Computed properties of RaPo (Fm-3m)

The starting structure is a guess, made by putting other elements into another crystal's structure, with its cell estimated from like compounds, by learned potentials and a fit to DFT's volumes.

How was it computed?
VASP relaxed the cell in HSE06, with PBE PAW potentials (Po_d, Ra_sv), a 450 eV cutoff, Gaussian smearing of 0.02 eV, 25% exact exchange screened at 0.2 1/Å, Pulay mixing, and energies, forces and stresses corrected to twice the k-points along each axis by r2SCAN's change. That geometry also served for r2SCAN+SOC (VASP). A copy was also relaxed with r2SCAN (VASP).

Computing times, on virtual CPUs of a shared Intel Xeon server
Method | k-points | One run
HSE06 (VASP) | 3×3×3 | 74 s on 1 CPU
r2SCAN (VASP) | 6×6×6 | 48 s on 1 CPU
r2SCAN+SOC (VASP) | 6×6×6 | 3.8 min on 1 CPU
TASK (VASP) | 6×6×6 | 1.7 min on 1 CPU
HSE12 (VASP) | 3×3×3 | 1.7 min on 1 CPU
One run is the wall time to compute the 2-atom cell from scratch, at fixed geometry with those k-points, plus any analysis of its bands, orbitals and charges, which differs between methods. Semilocal runs correct the energies, forces and stresses of HSE06 (VASP) and HSE12 (VASP) for a coarse k-mesh, and a single run's time leaves them out.

Spin-orbit coupling splits the 6p bands of Po by 2 eV or more, so the gaps, masses and densities of states of a method without it are rough. The HSE06 k-mesh is coarse, which can put its gap about 0.05 eV off.

Where are the atoms?
data_RaPo
_symmetry_space_group_name_H-M 'Fm-3m'
_symmetry_Int_Tables_number 225
_cell_length_a 7.375
_cell_length_b 7.375
_cell_length_c 7.375
_cell_angle_alpha 90
_cell_angle_beta 90
_cell_angle_gamma 90
loop_
_atom_site_label
_atom_site_fract_x
_atom_site_fract_y
_atom_site_fract_z
Po1 0 0 0.5
Ra1 0 0 0

What does the calculation predict?
Band gap (eV): HSE06 gives 2.19, r2SCAN gives 2.07, r2SCAN+SOC gives 1.35
Formation energy (eV/atom): HSE06 gives −1.709, r2SCAN gives −1.779
Volume per atom (Å³): HSE06 gives 50.15, r2SCAN gives 50.65
Harmonic-mean electron mass (m_e): r2SCAN+SOC gives 0.359

In HSE06 the gap is direct; the valence edge is mainly Po p; the conduction edge is mainly Po s and Ra s. All-electron WC in the program FLEUR disagrees on the harmonic-mean electron mass, giving 0.114 m_e. PBEsol in the program VASP disagrees on the harmonic-mean electron mass, giving 0.115 m_e.

What is known of its stability?
At 0 K, PBEsol in the program VASP finds no imaginary vibration at the zone centre.